Relaxed point defects in GaVO4 (P3121)

Each is one defect in a periodic cell, named by the atoms that it adds and removes. Nearby atoms may have rearranged, and its site needn't be the most stable one. Unless it was free, the lattice is the bulk crystal's, which may come from another functional.

One interstitial H atom (Ga12HO48V12, charge +1), loosely relaxed in r2SCAN:
73
Lattice="10.5213 0 0 5.2606 9.1117 0 0 0 11.6157" pbc="T T T"
Ga 1.476 2.457 0.161
O 8.512 2.739 0.587
O 11.042 7.249 0.605
O 3.232 2.551 0.657
O 5.816 7.189 0.654
O 5.841 1.91 1.401
O 8.36 6.291 1.377
O 13.586 6.406 1.375
O 11.056 2.068 1.742
V 4.223 2.013 1.946
V 6.759 6.552 1.934
V 11.978 6.657 1.909
V 9.313 2.218 2.001
O 3.688 0.468 2.493
O 8.706 0.729 2.545
O 6.109 5.078 2.507
O 11.299 5.184 2.486
H 1.125 1.758 3.199
O 4.035 3.139 3.23
O 6.749 7.696 3.223
O 11.908 7.802 3.185
O 9.093 3.364 3.255
Ga 10.161 4.74 3.836
Ga 7.836 9.013 3.821
Ga 7.622 0.057 3.884
Ga 4.999 4.559 3.876
O 1.458 1.434 4.111
O 6.565 1.395 4.526
O 3.988 5.961 4.466
O 9.238 6.087 4.606
O 11.293 3.976 5.122
O 13.972 8.591 5.241
O 5.976 3.991 5.325
O 8.667 8.69 5.405
V 11.908 2.504 5.647
V 14.589 7.078 5.772
V 6.586 2.484 5.853
V 9.312 7.17 5.943
O 2.923 2.697 6.322
O 5.681 7.274 6.322
O 8.187 2.697 6.433
O 10.919 7.335 6.486
O 10.91 1.778 6.797
O 5.607 1.816 7.098
O 13.656 6.454 7.067
O 8.375 6.529 7.215
Ga 9.294 1.992 7.699
Ga 3.934 2.059 7.771
Ga 6.626 6.646 7.765
Ga 12.002 6.639 7.812
O 5.985 5.035 8.34
O 8.722 0.402 8.369
O 3.136 0.569 8.441
O 11.384 5.022 8.401
O 9.469 3.147 9.104
O 3.958 3.29 9.121
O 6.51 7.796 9.196
O 11.971 7.799 9.226
V 10.391 4.468 9.689
V 4.994 4.552 9.654
V 12.984 9.095 9.708
V 7.511 9.061 9.778
O 6.767 1.321 10.191
O 9.354 5.725 10.216
O 4.038 5.863 10.199
O 1.267 1.157 10.499
O 6.02 4.057 10.943
O 11.374 3.996 11.021
O 8.618 8.495 10.953
O 13.982 8.63 11.021
Ga 6.789 2.528 11.564
Ga 9.352 6.948 11.583
Ga 4.116 7.027 11.613

One interstitial H atom (Ga12HO48V12, charge -1), relaxed in r2SCAN:
73
Lattice="10.5213 0 0 5.2606 9.1117 0 0 0 11.6157" pbc="T T T"
Ga 11.948 2.518 0.019
Ga 6.628 2.436 0.136
Ga 4.158 7.071 0.093
O 11.063 7.219 0.623
O 3.077 2.766 0.739
O 5.848 7.235 0.721
O 8.32 2.704 0.785
O 8.391 6.003 1.059
O 5.557 1.688 1.415
O 10.888 1.849 1.362
O 13.607 6.478 1.466
V 6.874 6.349 1.819
V 3.964 2.029 2.026
V 9.324 2.079 2.016
V 11.976 6.63 1.953
O 6.113 4.902 2.396
O 8.669 0.583 2.539
O 11.396 5.11 2.493
O 3.18 0.632 2.564
O 7.18 7.313 3.125
O 4.043 3.155 3.317
O 9.368 3.184 3.333
O 11.841 7.75 3.25
H 0.417 0.038 3.916
Ga 1.953 0.025 3.912
Ga 7.585 0.015 3.905
Ga 5.079 4.552 3.861
Ga 10.355 4.608 3.933
O 6.57 1.392 4.543
O 4.095 5.975 4.466
O 9.323 6.014 4.462
O 1.958 1.848 4.703
O 6.102 4.028 5.308
O 8.43 8.514 5.263
O 13.914 8.563 5.286
O 11.367 4.251 5.412
V 6.694 2.511 5.842
V 9.218 7.11 5.778
V 14.572 7.063 5.797
V 12.127 2.808 5.999
O 8.323 2.671 6.336
O 10.799 7.451 6.417
O 5.614 7.284 6.454
O 3.099 3.166 6.797
O 8.325 6.339 7.04
O 13.564 6.423 7.017
O 11.084 1.902 7.063
O 5.78 1.914 7.168
Ga 9.397 2.058 7.697
Ga 11.876 6.685 7.679
Ga 6.683 6.594 7.779
Ga 4.12 2.149 7.897
O 11.377 5.031 8.305
O 3.42 0.533 8.409
O 8.684 0.533 8.417
O 6.008 5.04 8.474
O 9.312 3.308 9.05
O 11.973 7.828 9.132
O 6.712 7.817 9.157
O 4.16 3.162 9.436
V 10.332 4.574 9.586
V 2.426 0.003 9.706
V 7.688 0.004 9.711
V 5.085 4.54 9.839
O 9.413 5.953 10.002
O 1.441 1.293 10.258
O 6.709 1.284 10.306
O 4.069 5.813 10.366
O 11.26 4.068 10.943
O 8.692 8.598 11
O 13.969 8.597 10.99
O 6.135 4.088 11.117
Ga 9.394 6.988 11.527

One interstitial H atom (Ga12HO48V12, atomic moments summing to 0.9 μB), loosely relaxed in r2SCAN:
73
Lattice="10.5213 0 0 5.2606 9.1117 0 0 0 11.6157" pbc="T T T"
Ga 4.08 7.031 0.01
Ga 1.447 2.442 0.173
O 3.216 2.546 0.644
O 8.517 2.777 0.567
O 11.035 7.263 0.618
O 5.784 7.194 0.654
O 5.837 1.921 1.384
O 8.339 6.321 1.364
O 13.565 6.39 1.387
O 11.044 2.04 1.741
V 4.219 2.018 1.93
V 6.744 6.574 1.934
V 11.952 6.638 1.928
V 9.292 2.197 1.991
O 3.695 0.476 2.49
O 8.655 0.688 2.488
O 6.109 5.103 2.529
O 11.26 5.171 2.471
H 1.136 1.812 3.213
O 4.05 3.156 3.202
O 6.736 7.731 3.205
O 11.895 7.768 3.221
O 9.088 3.32 3.265
Ga 7.798 9.076 3.82
Ga 7.622 0.046 3.87
Ga 5.009 4.551 3.897
Ga 10.212 4.649 3.905
O 1.467 1.48 4.111
O 6.573 1.376 4.538
O 3.99 5.951 4.478
O 9.239 6.073 4.532
O 11.244 4.022 5.245
O 13.971 8.579 5.232
O 6.008 3.985 5.327
O 8.658 8.658 5.373
V 1.457 2.5 5.751
V 14.578 7.071 5.78
V 6.62 2.474 5.861
V 9.304 7.133 5.877
O 3.095 2.765 6.269
O 5.671 7.268 6.322
O 8.217 2.691 6.424
O 10.907 7.306 6.449
O 10.962 1.729 6.927
O 5.684 1.816 7.14
O 8.368 6.474 7.149
O 13.642 6.457 7.078
Ga 9.344 1.987 7.687
Ga 3.972 2.099 7.729
Ga 6.646 6.641 7.744
Ga 11.966 6.612 7.787
O 5.989 5.048 8.346
O 8.672 0.425 8.373
O 3.194 0.603 8.45
O 11.358 5.013 8.421
O 9.414 3.157 9.111
O 3.994 3.29 9.133
O 6.565 7.805 9.163
O 11.934 7.795 9.195
V 10.356 4.457 9.699
V 5 4.564 9.663
V 12.939 9.093 9.696
V 7.544 9.084 9.754
O 6.728 1.316 10.206
O 9.333 5.729 10.23
O 4.028 5.864 10.21
O 1.276 1.154 10.488
O 6.035 4.082 10.949
O 8.638 8.512 10.942
O 11.348 3.977 11.02
O 13.943 8.618 11.006
Ga 6.804 2.549 11.56
Ga 9.353 6.963 11.584

One interstitial H atom (Ga12HO48V12, charge +1), loosely relaxed in HSE06:
73
Lattice="10.5213 0 0 5.2606 9.1117 0 0 0 11.6157" pbc="T T T"
Ga 4.107 7.021 0.013
Ga 1.464 2.45 0.163
O 8.504 2.721 0.603
O 11.028 7.236 0.614
O 3.208 2.536 0.675
O 5.796 7.177 0.675
O 5.817 1.924 1.384
O 8.342 6.312 1.351
O 13.555 6.415 1.37
O 11.034 2.053 1.725
V 4.219 2.027 1.941
V 6.763 6.568 1.93
V 11.966 6.668 1.909
V 9.314 2.218 2.001
O 3.713 0.498 2.509
O 6.131 5.116 2.535
O 11.304 5.214 2.514
O 8.707 0.756 2.566
H 1.127 1.742 3.219
O 4.057 3.158 3.203
O 9.122 3.373 3.232
O 6.777 7.721 3.193
O 11.92 7.823 3.156
Ga 10.17 4.736 3.842
Ga 7.862 9.017 3.812
Ga 7.633 0.052 3.887
Ga 5.011 4.563 3.871
O 1.479 1.428 4.111
O 6.574 1.368 4.548
O 4.008 5.947 4.491
O 9.26 6.065 4.639
O 11.295 3.946 5.122
O 13.981 8.564 5.225
O 5.978 3.954 5.302
O 8.671 8.66 5.392
V 11.897 2.49 5.648
V 6.573 2.465 5.847
V 14.581 7.068 5.774
V 9.3 7.157 5.95
O 2.884 2.675 6.343
O 8.153 2.677 6.44
O 5.647 7.269 6.351
O 10.886 7.326 6.508
O 10.877 1.784 6.765
O 13.626 6.461 7.041
O 5.578 1.822 7.072
O 8.35 6.535 7.201
Ga 9.278 2.006 7.693
Ga 3.931 2.071 7.778
Ga 11.995 6.649 7.813
Ga 6.615 6.652 7.773
O 8.736 0.433 8.398
O 11.396 5.044 8.424
O 5.981 5.058 8.37
O 3.132 0.599 8.459
O 9.487 3.18 9.064
O 3.971 3.315 9.102
O 6.529 7.823 9.178
O 12.006 7.819 9.213
V 10.402 4.47 9.682
V 4.996 4.554 9.661
V 13.005 9.098 9.716
V 7.517 9.068 9.773
O 6.799 1.306 10.212
O 9.38 5.71 10.223
O 4.052 5.845 10.228
O 1.284 1.142 10.512
O 6.018 4.03 10.919
O 8.621 8.472 10.912
O 11.368 3.966 10.993
O 13.991 8.612 11.013
Ga 6.791 2.525 11.57
Ga 9.354 6.947 11.571

One interstitial H atom (Ga12HO48V12, atomic moments summing to 0.9 μB), loosely relaxed in HSE06:
73
Lattice="10.5213 0 0 5.2606 9.1117 0 0 0 11.6157" pbc="T T T"
Ga 4.059 7.007 0.018
Ga 1.452 2.447 0.131
O 8.489 2.727 0.593
O 11.002 7.236 0.619
O 3.19 2.545 0.668
O 5.74 7.174 0.693
O 8.291 6.331 1.325
O 5.802 1.918 1.375
O 13.521 6.38 1.372
O 11.011 2.039 1.671
V 4.204 2.029 1.933
V 6.729 6.579 1.943
V 11.932 6.649 1.919
V 9.309 2.219 1.991
O 3.696 0.505 2.507
O 11.268 5.207 2.509
O 8.686 0.752 2.551
O 6.118 5.129 2.574
O 4.066 3.159 3.194
O 9.143 3.37 3.212
O 6.756 7.749 3.184
O 11.91 7.804 3.171
H 1.131 1.807 3.284
Ga 7.8 9.086 3.815
Ga 7.624 0.045 3.877
Ga 5.021 4.531 3.919
Ga 10.257 4.66 3.95
O 1.473 1.47 4.141
O 3.998 5.916 4.508
O 9.255 6.075 4.546
O 6.577 1.348 4.574
O 13.977 8.541 5.207
O 6.018 3.943 5.33
O 11.242 4.03 5.294
O 8.651 8.645 5.356
V 1.464 2.499 5.79
V 14.566 7.051 5.777
V 6.628 2.451 5.874
V 9.292 7.135 5.869
O 3.103 2.764 6.275
O 5.635 7.251 6.34
O 8.217 2.656 6.421
O 10.877 7.313 6.443
O 10.963 1.721 6.938
O 5.698 1.815 7.148
O 8.346 6.484 7.117
O 13.611 6.469 7.053
Ga 9.353 1.986 7.692
Ga 3.988 2.111 7.72
Ga 6.642 6.647 7.739
Ga 11.949 6.632 7.766
O 8.675 0.449 8.407
O 3.212 0.626 8.445
O 11.367 5.043 8.428
O 5.991 5.075 8.375
O 9.433 3.194 9.075
O 4.027 3.298 9.122
O 6.588 7.84 9.12
O 11.947 7.814 9.166
V 10.365 4.472 9.679
V 5.017 4.557 9.669
V 7.563 9.095 9.724
V 12.944 9.085 9.698
O 6.74 1.286 10.225
O 9.347 5.72 10.221
O 4.043 5.828 10.236
O 1.309 1.157 10.46
O 6.046 4.049 10.934
O 8.639 8.494 10.893
O 11.34 3.969 10.988
O 13.931 8.582 10.994
Ga 6.783 2.518 11.566
Ga 9.332 6.957 11.568

One interstitial H atom (Ga12HO48V12, charge -1), relaxed in HSE06:
73
Lattice="10.5213 0 0 5.2606 9.1117 0 0 0 11.6157" pbc="T T T"
Ga 11.935 2.505 0.019
Ga 6.625 2.419 0.137
Ga 4.151 7.061 0.097
O 11.038 7.206 0.644
O 5.824 7.226 0.742
O 8.296 2.695 0.812
O 3.047 2.754 0.758
O 8.357 6.012 1.037
O 10.856 1.857 1.344
O 5.525 1.701 1.393
O 13.577 6.491 1.449
V 6.867 6.361 1.816
V 3.954 2.039 2.021
V 9.318 2.093 2.018
V 11.968 6.646 1.956
O 6.123 4.934 2.414
O 11.404 5.148 2.52
O 8.681 0.618 2.566
O 3.194 0.657 2.58
O 7.203 7.333 3.087
O 11.856 7.777 3.224
O 4.052 3.173 3.283
O 9.386 3.206 3.306
H 0.434 0.038 3.916
Ga 1.971 0.026 3.913
Ga 7.6 0.016 3.905
Ga 5.09 4.547 3.854
Ga 10.364 4.611 3.936
O 4.114 5.953 4.486
O 9.334 5.999 4.488
O 6.584 1.367 4.569
O 1.978 1.832 4.736
O 8.443 8.488 5.248
O 6.108 3.992 5.28
O 13.925 8.529 5.261
O 11.375 4.217 5.391
V 6.68 2.496 5.842
V 14.563 7.046 5.791
V 9.209 7.098 5.779
V 12.116 2.792 6.001
O 8.286 2.656 6.357
O 10.767 7.435 6.435
O 5.578 7.271 6.474
O 3.059 3.151 6.822
O 11.055 1.908 7.04
O 8.292 6.348 7.015
O 13.538 6.428 6.985
O 5.747 1.922 7.144
Ga 9.388 2.072 7.698
Ga 11.874 6.703 7.677
Ga 6.672 6.606 7.778
Ga 4.109 2.158 7.9
O 11.391 5.064 8.332
O 3.428 0.553 8.439
O 8.7 0.559 8.445
O 6.021 5.067 8.503
O 9.338 3.334 9.029
O 6.736 7.841 9.132
O 12.002 7.858 9.106
O 4.189 3.187 9.416
V 10.35 4.577 9.583
V 2.439 0.003 9.709
V 7.709 0.006 9.712
V 5.104 4.543 9.844
O 9.437 5.932 10.021
O 1.462 1.27 10.279
O 6.737 1.259 10.326
O 4.095 5.793 10.389
O 11.266 4.041 10.92
O 8.694 8.573 10.982
O 13.977 8.573 10.97
O 6.142 4.059 11.1
Ga 9.387 6.975 11.528
